Relaxed structures from a DFT study of these cases:
- an In vacancy near the interface of amorphous HfO2 on amorphous In3GaZn2O8
- an In vacancy with added H near the interface of amorphous HfO2 on amorphous In3GaZn2O8

They can include metastable forms and reference structures, such as a clean host or a free molecule. Learned potentials proposed many of the starting structures, and made any amorphous part.

A periodic cell (Ga10HHf40In29O160Zn20), relaxed in r2SCAN:
260
Lattice="11 0 0 0 11 0 0 0 26.6804" pbc="T T T"
O 4.346 5.739 0.323
In 1.723 9.248 0.255
O 5.074 0.004 0.496
Ga 0.835 4.078 0.747
O 3.472 8.257 0.711
O 10.508 5.395 0.922
In 9.625 1.832 0.959
Zn 5.085 1.865 1.078
O 0.393 7.793 1.128
O 7.008 5.29 1.42
Zn 6.899 7.375 1.412
O 7.412 9.664 1.475
O 8.844 7.336 1.578
In 9.595 9.392 1.795
O 0.576 2.602 1.911
In 4.868 9.499 1.941
O 0.683 10.232 1.872
In 1.891 0.961 1.951
O 1.934 5.043 1.988
In 3.651 6.497 2.106
Zn 7.225 0.414 2.304
In 8.876 5.255 2.348
O 3.576 2.163 2.399
Zn 5.927 4.098 2.435
Ga 0.72 6.447 2.401
O 9.23 0.409 2.493
O 6.432 2.26 2.523
O 5.383 7.6 2.743
O 9.136 3.192 2.774
O 3.125 10.413 2.891
Zn 3.021 3.79 3.302
O 2.105 7.348 3.264
O 4.601 4.999 3.436
O 5.779 10.698 3.534
In 1.509 9.26 3.641
O 10.495 5.918 3.672
Zn 4.239 0.854 3.807
O 10.24 9.091 3.881
Zn 7.746 2.431 4.004
In 10.979 3.373 3.998
O 7.862 5.588 4.243
O 0.682 1.284 4.282
In 9.95 0.126 4.541
In 5.772 6.545 4.634
In 9.243 7.364 4.684
O 1.849 3.91 4.798
O 7.284 8.068 4.854
O 8.005 0.675 4.968
In 6.637 9.915 5.304
O 3.502 1.357 5.463
O 9.723 3.619 5.637
O 3.825 6.842 5.579
O 7.008 3.061 5.724
O 1.819 9.296 5.674
Ga 8.021 4.638 5.876
In 2.608 5.228 6.245
O 4.72 9.652 6.249
In 1.555 1.212 6.252
O 6.271 5.491 6.374
Ga 3.317 8.414 6.372
O 10.681 0.083 6.551
O 9.892 7.972 6.555
Ga 4.228 0.348 6.838
Zn 5.448 3.531 6.919
In 7.604 1.391 6.998
Zn 0.345 9.182 6.955
O 7.408 10.319 7.205
O 5.523 1.489 7.433
O 8.788 5.339 7.444
O 0.94 5.545 7.374
In 10.515 4.01 7.626
O 3.774 4.162 7.565
O 2.708 0.189 7.822
O 0.877 2.361 7.937
Ga 9.154 7.078 7.943
O 9.05 2.279 8.149
Zn 6.295 6.123 8.141
O 2.749 7.983 8.061
In 10.405 0.616 8.599
O 7.543 7.6 8.726
O 6.332 3.98 8.789
O 0.522 9.774 8.848
Zn 1.551 6.621 8.982
In 7.044 9.729 9.132
Zn 2.067 2.978 9.323
O 10.439 7.01 9.281
In 2.65 9.645 9.33
Zn 5.29 1.262 9.405
O 7.17 0.993 9.723
In 4.411 4.547 9.652
O 9.102 10.027 9.741
O 4.775 10.299 9.713
In 8.011 3.365 9.764
O 10.049 4.214 9.803
O 5.304 6.416 9.79
O 3.921 2.448 9.935
O 2.341 5.053 9.915
Ga 10.566 8.782 10.233
O 10.495 1.182 10.576
O 1.469 8.025 10.61
Ga 9.795 5.902 10.759
In 6.987 7.076 10.892
In 8.541 0.536 11.248
O 7.992 5.261 11.16
O 6.595 9.099 11.169
O 2.518 10.861 11.185
O 1.651 2.795 11.307
O 9.15 7.652 11.3
Ga 5.146 10.179 11.616
O 8.463 2.668 11.748
In 10.588 3.036 11.658
Zn 0.738 0.38 11.931
In 3.613 1.999 11.987
O 4.063 4.159 12.041
In 2.035 4.864 11.988
H 4.606 7.083 12.028
O 10.867 9.631 12.044
O 10.885 5.235 12.144
O 3.199 9.854 12.052
O 5.461 0.942 12.275
O 5.351 6.823 12.593
In 1.452 8.28 12.706
Zn 8.066 4.248 12.903
O 8.091 10.66 13.049
In 9.18 8.765 13.076
O 10.795 1.512 13.203
Ga 4.921 5.112 13.303
O 2.433 6.486 13.345
O 2.661 1.12 13.619
O 5.234 9.835 13.634
O 6.398 4.178 13.78
O 10.757 7.514 13.843
O 1.251 3.934 13.911
O 7.759 7.64 14.028
Zn 5.96 8.11 14.092
Hf 6.386 0.423 14.225
Zn 3.339 10.39 14.276
O 9.271 4.596 14.379
Hf 0.067 5.62 14.37
Zn 9.811 0.715 14.749
Hf 1.205 2.091 14.699
O 2.26 8.755 14.685
O 4.324 5.305 15.034
O 5.248 1.957 15.089
O 8.086 0.473 15.405
Hf 3.124 6.992 15.386
O 0.509 10.946 15.374
Zn 8.337 6.733 15.572
O 10.46 2.438 15.711
O 4.907 7.978 15.695
Hf 5.857 3.917 15.777
O 1.52 5.87 15.913
O 2.484 2.423 16.238
O 10.039 5.977 16.239
O 5.848 10.758 16.151
O 3.129 10.748 16.262
O 7.521 2.839 16.373
Hf 9.292 3.903 16.417
O 6.976 5.483 16.374
Hf 1.393 9.751 16.657
Hf 4.346 1.235 16.829
O 7.656 7.976 17.03
Hf 5.818 8.958 17.218
Hf 7.806 0.955 17.333
O 4.696 3.433 17.342
O 2.519 7.845 17.314
O 10.813 8.31 17.374
O 0.142 4.134 17.618
Hf 0.655 6.444 17.692
O 9.494 10.709 17.653
Hf 2.023 3.345 17.927
O 8.643 4.675 18.207
O 5.951 1.293 18.297
O 9.242 2.093 18.274
Hf 7.091 6.041 18.347
Hf 9.055 8.833 18.326
O 5.32 7.407 18.44
O 4.495 9.923 18.53
O 7.236 10.053 18.522
O 1.309 10.688 18.465
O 3.376 1.906 18.669
O 2.202 5.198 18.748
O 0.905 2.148 19.128
Hf 10.499 0.577 19.232
O 6 4.833 19.349
Hf 5.249 3.017 19.435
Hf 10.051 3.694 19.441
Hf 3.602 8.162 19.365
O 10.682 5.888 19.519
O 8.357 7.213 19.483
O 1.482 7.728 19.742
O 10.022 9.507 19.993
Hf 5.918 10.724 20.043
Hf 2.516 0.681 20.076
O 6.837 2.441 20.494
O 4.528 1.056 20.721
O 9.836 1.951 20.715
O 8.713 4.52 20.732
Hf 1.53 5.791 20.658
O 3.627 6.61 20.672
O 2.729 9.712 20.729
O 5.107 9.065 20.918
O 0.654 0.192 21.003
O 0.491 4.005 21.044
O 4.294 3.707 21.132
Hf 9.297 6.365 21.145
Hf 0.71 9.087 21.195
O 7.351 10.688 21.39
O 2.309 1.937 21.704
O 0.103 6.992 21.894
Hf 7.492 3.487 21.988
Hf 0.328 2.151 22.081
O 8.028 7.629 22.088
Hf 4.405 5.504 22.216
O 6.418 5.21 22.383
O 2.265 5.643 22.547
Hf 4.153 2.161 22.644
Hf 3.916 9.139 22.585
Hf 8.211 9.541 22.666
O 1.97 8.569 22.82
O 10.226 9.412 22.794
O 4.193 0.041 23.105
O 8.866 5.386 23.085
O 6.192 2.367 23.246
O 8.9 2.623 23.272
O 4.817 7.373 23.275
O 4.041 4.062 23.621
O 0.611 0.678 23.721
O 0.441 3.258 23.813
Hf 7.26 6.599 23.8
Hf 1.351 6.876 23.832
O 7.276 8.66 24.266
O 8.622 10.931 24.251
Hf 9.729 4.212 24.539
O 3.217 1.849 24.552
Hf 7.529 1.713 24.674
Hf 10.51 10.258 24.692
O 3.754 9.204 24.849
O 6.137 0.198 24.909
O 10.933 5.913 24.914
O 5.761 5.794 24.995
O 2.804 6.309 25.053
Hf 4.129 0.126 25.248
O 0.584 8.509 25.237
Hf 1.176 1.902 25.265
O 8.051 3.516 25.487
O 8.399 6.274 25.495
Hf 3.868 4.31 25.595
Hf 4.489 7.383 25.587
Hf 7.278 9.904 26.078
O 10.844 0.579 26.196
O 10.601 3.131 26.199
O 9.286 9.157 26.218
O 5.303 3.142 26.349
O 2.175 3.509 26.287
Zn 6.767 4.691 26.295
Hf 10.023 7.117 26.359
O 2.386 0.311 26.493
O 7.933 0.969 26.635
O 6.043 8.293 26.558

A periodic cell (Ga10HHf40In29O160Zn20), relaxed in r2SCAN:
260
Lattice="11 0 0 0 11 0 0 0 26.6804" pbc="T T T"
O 4.348 5.731 0.318
In 1.724 9.243 0.254
O 5.052 0.003 0.519
Ga 0.844 4.064 0.746
O 3.471 8.252 0.723
O 10.519 5.383 0.925
In 9.633 1.821 0.956
Zn 5.043 1.865 1.075
O 0.403 7.779 1.13
O 7.009 5.298 1.416
Zn 6.912 7.389 1.411
O 7.425 9.631 1.465
O 8.86 7.325 1.601
In 9.609 9.379 1.8
O 0.572 2.598 1.919
O 0.696 10.206 1.898
In 1.877 0.943 1.993
O 1.939 5.021 2.003
In 4.854 9.492 1.953
In 3.654 6.486 2.097
Zn 7.217 0.423 2.198
In 8.879 5.238 2.336
O 3.559 2.15 2.416
Zn 5.917 4.091 2.393
Ga 0.726 6.433 2.397
O 9.23 0.395 2.49
O 6.412 2.254 2.517
O 5.383 7.592 2.744
O 9.123 3.175 2.785
O 3.123 10.395 2.957
Zn 3.02 3.782 3.32
O 2.113 7.32 3.279
O 4.603 4.984 3.425
O 5.805 10.705 3.507
O 10.512 5.889 3.674
In 1.519 9.224 3.685
Zn 4.269 0.855 3.808
O 10.267 9.087 3.907
Zn 7.714 2.387 3.995
In 10.973 3.389 3.985
O 7.886 5.578 4.234
O 0.702 1.285 4.268
In 9.964 0.14 4.525
In 5.8 6.515 4.603
In 9.251 7.346 4.674
O 1.849 3.87 4.836
O 7.291 8.055 4.842
O 8.026 0.667 4.99
In 6.677 9.92 5.268
O 3.524 1.376 5.461
O 3.868 6.81 5.609
O 7.03 3.031 5.732
O 9.765 3.645 5.654
O 1.821 9.116 5.75
Ga 8.043 4.609 5.858
In 1.573 1.308 6.239
O 4.743 9.682 6.201
In 2.604 5.217 6.255
O 6.279 5.441 6.326
Ga 3.411 8.409 6.336
O 10.718 0.114 6.539
O 9.848 7.979 6.555
Ga 4.236 0.362 6.837
Zn 5.449 3.53 6.913
Zn 0.275 9.21 6.93
In 7.601 1.377 7.037
O 7.392 10.305 7.197
O 8.772 5.348 7.436
O 0.957 5.622 7.4
O 5.515 1.502 7.453
O 3.766 4.148 7.56
In 10.522 4.052 7.648
O 2.692 0.152 7.774
O 0.891 2.398 7.943
Ga 9.122 7.089 7.951
O 9.061 2.305 8.147
Zn 6.343 6.089 8.087
O 3.138 7.942 8.186
In 10.426 0.638 8.593
H 3.909 7.484 8.638
O 7.513 7.587 8.735
O 6.319 4.048 8.803
O 0.545 9.747 8.82
Zn 1.422 6.559 9.111
In 7.073 9.722 9.131
O 10.404 7.034 9.289
Zn 5.279 1.251 9.438
Zn 2.053 2.962 9.376
In 2.624 9.72 9.384
O 5.123 6.527 9.546
O 7.17 0.997 9.672
In 8.017 3.426 9.746
In 4.381 4.562 9.652
O 9.13 10.069 9.698
O 4.722 10.303 9.724
O 10.033 4.273 9.8
O 3.916 2.454 9.945
O 2.305 5.03 9.937
Ga 10.532 8.801 10.239
O 10.503 1.222 10.561
O 1.495 8.035 10.563
Ga 9.715 5.958 10.799
In 6.745 7.072 10.907
O 7.915 5.316 11.125
O 6.604 9.144 11.131
In 8.532 0.591 11.219
O 2.5 10.914 11.214
O 1.652 2.795 11.339
O 9.127 7.707 11.3
Ga 5.127 10.165 11.633
O 8.462 2.717 11.71
In 10.586 3.08 11.674
Zn 0.725 0.418 11.946
In 3.644 2.039 12.027
O 4.088 4.2 12.016
In 2.05 4.859 12.031
O 10.888 9.648 12.013
O 10.864 5.263 12.13
O 3.16 9.874 12.058
O 5.464 0.944 12.248
O 5.466 6.836 12.58
In 1.453 8.294 12.696
Zn 8.051 4.282 12.89
O 8.098 10.732 13.014
In 9.171 8.815 13.07
O 10.766 1.533 13.2
Ga 5.015 5.212 13.227
O 2.275 6.462 13.404
O 2.657 1.14 13.632
O 5.226 9.844 13.626
O 6.382 4.099 13.738
O 10.742 7.554 13.837
O 1.217 3.93 13.906
Zn 5.911 8.043 14.021
Hf 6.388 0.413 14.22
O 7.781 7.905 14.216
Zn 3.341 10.401 14.284
O 9.265 4.647 14.355
Hf 0.089 5.666 14.366
Zn 9.79 0.724 14.742
Hf 1.185 2.091 14.707
O 2.264 8.761 14.682
O 4.341 5.323 14.972
O 5.234 1.944 15.071
O 8.082 0.427 15.41
Hf 3.125 6.984 15.372
O 0.502 10.962 15.367
Zn 8.36 6.772 15.573
O 10.423 2.449 15.702
Hf 5.845 3.92 15.726
O 4.895 7.985 15.685
O 1.533 5.857 15.938
O 2.466 2.435 16.237
O 10.05 5.992 16.238
O 5.838 10.764 16.158
O 7.515 2.825 16.349
O 7.01 5.459 16.338
O 3.115 10.76 16.27
Hf 9.264 3.928 16.389
Hf 1.386 9.755 16.648
Hf 4.349 1.244 16.82
O 7.636 7.938 17.088
Hf 5.813 8.947 17.198
Hf 7.8 0.948 17.327
O 4.708 3.422 17.316
O 2.512 7.849 17.317
O 10.805 8.312 17.38
O 0.124 4.127 17.615
Hf 0.651 6.449 17.695
O 9.495 10.699 17.656
Hf 2.002 3.344 17.926
O 8.634 4.665 18.203
O 5.946 1.291 18.299
O 9.222 2.074 18.295
Hf 7.092 6.037 18.324
Hf 9.044 8.829 18.336
O 5.299 7.394 18.424
O 4.494 9.91 18.53
O 7.235 10.054 18.519
O 1.303 10.681 18.466
O 3.369 1.917 18.669
O 2.196 5.191 18.755
O 0.891 2.141 19.129
Hf 10.487 0.567 19.237
O 5.989 4.835 19.334
Hf 3.594 8.151 19.341
Hf 5.246 3.02 19.418
Hf 10.041 3.679 19.432
O 10.676 5.875 19.523
O 8.352 7.194 19.494
O 1.468 7.717 19.74
O 10.009 9.496 20.007
Hf 5.915 10.716 20.035
Hf 2.513 0.672 20.064
O 6.822 2.438 20.5
O 4.52 1.041 20.719
O 9.83 1.939 20.728
O 8.711 4.503 20.736
Hf 1.524 5.781 20.657
O 3.619 6.61 20.674
O 2.728 9.701 20.725
O 5.113 9.058 20.921
O 0.655 0.182 21.004
O 0.487 3.993 21.046
O 4.292 3.697 21.127
Hf 9.295 6.349 21.139
Hf 0.71 9.077 21.191
O 7.349 10.681 21.39
O 2.31 1.925 21.702
O 0.099 6.98 21.9
Hf 7.489 3.473 21.99
Hf 0.332 2.142 22.075
O 8.031 7.617 22.093
Hf 4.403 5.492 22.201
O 6.416 5.199 22.38
O 2.265 5.629 22.547
Hf 4.153 2.145 22.635
Hf 3.917 9.129 22.572
Hf 8.211 9.532 22.66
O 1.968 8.559 22.819
O 10.225 9.407 22.798
O 4.198 0.027 23.111
O 8.86 5.368 23.095
O 6.191 2.354 23.261
O 8.89 2.608 23.288
O 4.812 7.365 23.28
O 4.041 4.048 23.615
O 0.615 0.664 23.729
O 0.439 3.241 23.817
Hf 7.261 6.586 23.796
Hf 1.35 6.865 23.824
O 7.277 8.648 24.263
O 8.614 10.916 24.268
Hf 9.731 4.193 24.539
O 3.219 1.834 24.555
Hf 7.522 1.705 24.687
Hf 10.511 10.245 24.689
O 6.133 0.184 24.932
O 10.932 5.901 24.912
O 3.739 9.193 24.858
O 5.759 5.781 24.991
O 2.802 6.295 25.055
O 0.586 8.496 25.24
Hf 4.125 0.112 25.253
Hf 1.18 1.886 25.27
O 8.062 3.498 25.513
O 8.396 6.272 25.505
Hf 3.869 4.303 25.585
Hf 4.485 7.373 25.578
Hf 7.289 9.874 26.064
O 10.842 0.563 26.204
O 10.61 3.119 26.204
O 9.295 9.137 26.22
O 2.182 3.499 26.288
Zn 6.776 4.696 26.288
O 5.305 3.142 26.358
Hf 10.032 7.104 26.355
O 2.384 0.305 26.51
O 6.039 8.283 26.551
O 7.922 0.952 26.665

A periodic cell (Ga10HHf40In29O160Zn20), relaxed in r2SCAN:
260
Lattice="11 0 0 0 11 0 0 0 26.6804" pbc="T T T"
In 1.718 9.248 0.25
O 4.341 5.739 0.321
O 5.063 0.009 0.496
Ga 0.834 4.075 0.744
O 3.466 8.257 0.709
O 10.507 5.393 0.924
In 9.629 1.829 0.956
Zn 5.069 1.867 1.073
O 0.387 7.794 1.128
O 7.007 5.292 1.417
Zn 6.897 7.378 1.406
O 7.41 9.659 1.468
O 8.842 7.334 1.579
In 9.593 9.387 1.795
O 0.567 2.603 1.908
In 4.864 9.5 1.935
O 0.68 10.233 1.873
In 1.885 0.964 1.95
O 1.93 5.038 1.992
In 3.646 6.498 2.102
Zn 7.223 0.424 2.27
O 3.567 2.17 2.398
Zn 5.912 4.1 2.413
In 8.871 5.258 2.353
Ga 0.716 6.446 2.397
O 9.228 0.407 2.485
O 6.424 2.265 2.518
O 5.38 7.601 2.737
O 9.132 3.197 2.79
O 3.124 10.417 2.891
Zn 3.015 3.794 3.312
O 2.101 7.346 3.263
O 4.599 5 3.433
O 5.784 10.705 3.517
In 1.508 9.259 3.636
O 10.496 5.918 3.675
Zn 4.245 0.86 3.794
O 10.238 9.096 3.887
Zn 7.724 2.441 4.005
In 10.97 3.395 4.006
O 0.679 1.305 4.275
O 7.868 5.594 4.257
In 9.951 0.139 4.531
In 5.778 6.546 4.622
In 9.244 7.369 4.694
O 1.847 3.909 4.817
O 7.283 8.075 4.846
O 8.01 0.698 4.962
In 6.645 9.929 5.284
O 3.518 1.367 5.453
O 3.834 6.843 5.575
O 7.018 3.073 5.742
O 9.736 3.662 5.665
O 1.817 9.289 5.668
Ga 8.027 4.653 5.899
In 1.569 1.245 6.232
O 4.728 9.655 6.24
In 2.614 5.238 6.255
O 6.275 5.505 6.374
Ga 3.321 8.418 6.36
O 10.698 0.1 6.539
O 9.874 7.971 6.576
Ga 4.233 0.351 6.827
Zn 5.454 3.525 6.935
Zn 0.335 9.187 6.941
In 7.618 1.397 7.005
O 7.447 10.318 7.169
O 5.535 1.47 7.437
O 0.943 5.591 7.378
O 8.766 5.353 7.493
In 10.535 4.05 7.64
O 3.773 4.154 7.563
O 2.712 0.201 7.809
O 0.891 2.385 7.925
Ga 9.121 7.106 7.978
O 2.759 7.984 8.05
Zn 6.253 6.205 8.096
O 9.057 2.283 8.175
In 10.462 0.65 8.581
O 6.316 3.922 8.8
O 7.511 7.648 8.762
O 0.529 9.782 8.833
Zn 1.558 6.636 8.995
In 7.078 9.755 9.103
Zn 2.085 2.989 9.321
O 10.394 7.054 9.327
In 2.652 9.644 9.305
Zn 5.307 1.273 9.417
O 7.159 0.889 9.714
In 8.054 3.468 9.738
In 4.424 4.548 9.659
O 5.296 6.425 9.722
O 4.778 10.245 9.725
O 10.093 4.255 9.805
O 9.122 10.022 9.766
O 3.925 2.438 9.941
O 2.349 5.058 9.897
Ga 10.581 8.809 10.236
O 10.569 1.204 10.559
O 1.458 8.018 10.601
Ga 9.775 5.942 10.802
In 6.878 7.009 10.97
O 7.999 5.229 11.145
In 8.619 0.604 11.205
O 2.489 10.853 11.153
O 1.678 2.832 11.314
O 6.569 9.154 11.253
O 9.04 7.644 11.382
Ga 5.01 10.213 11.629
O 8.498 2.677 11.7
In 10.625 3.069 11.664
H 7.21 9.606 11.923
Zn 0.761 0.391 11.961
In 3.625 2.074 12.016
O 4.101 4.207 12.024
In 2.074 4.902 11.974
O 3.135 9.848 12.045
O 10.903 5.258 12.147
O 10.886 9.626 12.051
O 5.417 0.951 12.262
O 5.591 6.816 12.64
In 1.492 8.267 12.7
O 7.94 10.532 12.84
Zn 8.079 4.216 12.906
In 9.273 8.754 13.148
O 10.766 1.505 13.201
Ga 5.049 5.2 13.229
O 2.339 6.446 13.406
O 2.635 1.104 13.586
O 5.197 9.837 13.631
O 6.396 4.048 13.733
O 1.258 3.909 13.893
O 10.812 7.511 13.872
Zn 5.939 8.052 14.063
Hf 6.353 0.413 14.206
O 7.819 7.97 14.301
Zn 3.327 10.393 14.298
O 9.292 4.606 14.361
Hf 0.119 5.612 14.376
Hf 1.216 2.087 14.695
O 2.284 8.74 14.687
Zn 9.856 0.72 14.812
O 4.373 5.31 14.977
O 5.21 1.924 15.07
O 8.097 0.444 15.291
Hf 3.143 6.961 15.375
O 0.54 10.93 15.365
Zn 8.373 6.751 15.594
O 10.468 2.437 15.716
Hf 5.852 3.905 15.722
O 4.902 7.979 15.7
O 1.556 5.822 15.947
O 2.485 2.418 16.23
O 10.062 5.965 16.238
O 5.895 10.77 16.167
O 7.524 2.795 16.323
O 7.021 5.439 16.336
O 3.141 10.741 16.273
Hf 9.272 3.901 16.399
Hf 1.409 9.722 16.661
Hf 4.358 1.232 16.838
O 7.632 7.914 17.105
Hf 5.817 8.937 17.213
Hf 7.794 0.916 17.271
O 4.726 3.406 17.316
O 2.515 7.837 17.315
O 10.809 8.295 17.375
O 0.123 4.116 17.62
O 9.488 10.684 17.607
Hf 0.657 6.432 17.698
Hf 2 3.334 17.918
O 8.631 4.649 18.199
O 5.966 1.285 18.297
O 9.213 2.057 18.265
Hf 7.095 6.028 18.328
Hf 9.047 8.815 18.33
O 5.302 7.39 18.435
O 4.5 9.914 18.524
O 7.244 10.044 18.517
O 1.304 10.669 18.458
O 3.371 1.912 18.666
O 2.197 5.174 18.756
O 0.891 2.126 19.114
Hf 10.481 0.558 19.213
O 5.985 4.833 19.336
Hf 5.25 3.016 19.423
Hf 10.034 3.667 19.432
Hf 3.599 8.151 19.358
O 10.677 5.867 19.518
O 8.357 7.184 19.494
O 1.471 7.712 19.737
O 10.01 9.503 19.986
Hf 5.92 10.722 20.033
Hf 2.508 0.672 20.066
O 6.823 2.439 20.502
O 4.52 1.044 20.713
O 9.827 1.927 20.704
O 8.707 4.499 20.729
Hf 1.521 5.773 20.658
O 3.616 6.605 20.673
O 2.724 9.702 20.722
O 5.106 9.061 20.913
O 0.647 0.18 20.99
O 0.479 3.983 21.038
O 4.289 3.699 21.127
Hf 9.293 6.343 21.144
Hf 0.707 9.076 21.188
O 7.348 10.68 21.388
O 2.301 1.924 21.696
O 0.097 6.979 21.893
Hf 7.483 3.482 21.993
Hf 0.319 2.133 22.071
O 8.032 7.618 22.09
Hf 4.398 5.495 22.209
O 6.411 5.206 22.378
O 2.257 5.629 22.546
Hf 4.148 2.152 22.634
Hf 3.914 9.133 22.575
Hf 8.208 9.532 22.661
O 1.965 8.56 22.813
O 10.223 9.407 22.788
O 4.193 0.034 23.101
O 8.854 5.369 23.085
O 6.186 2.36 23.251
O 8.896 2.608 23.269
O 4.809 7.368 23.273
O 4.037 4.054 23.617
O 0.61 0.667 23.716
O 0.436 3.245 23.805
Hf 7.254 6.594 23.797
Hf 1.345 6.869 23.826
O 7.269 8.654 24.261
O 8.616 10.921 24.252
O 3.213 1.84 24.545
Hf 9.73 4.199 24.532
Hf 7.525 1.706 24.674
Hf 10.508 10.25 24.686
O 3.744 9.199 24.846
O 6.134 0.191 24.912
O 10.926 5.906 24.909
O 5.754 5.789 24.993
O 2.799 6.303 25.05
Hf 4.125 0.12 25.244
O 0.581 8.501 25.233
Hf 1.174 1.896 25.259
O 8.05 3.511 25.483
O 8.392 6.277 25.494
Hf 3.865 4.309 25.59
Hf 4.482 7.38 25.582
Hf 7.279 9.894 26.071
O 10.84 0.574 26.189
O 10.6 3.129 26.195
O 9.286 9.15 26.215
O 2.173 3.505 26.282
Zn 6.771 4.692 26.29
O 5.301 3.147 26.351
Hf 10.02 7.111 26.355
O 2.381 0.309 26.49
O 7.929 0.967 26.639
O 6.035 8.293 26.553
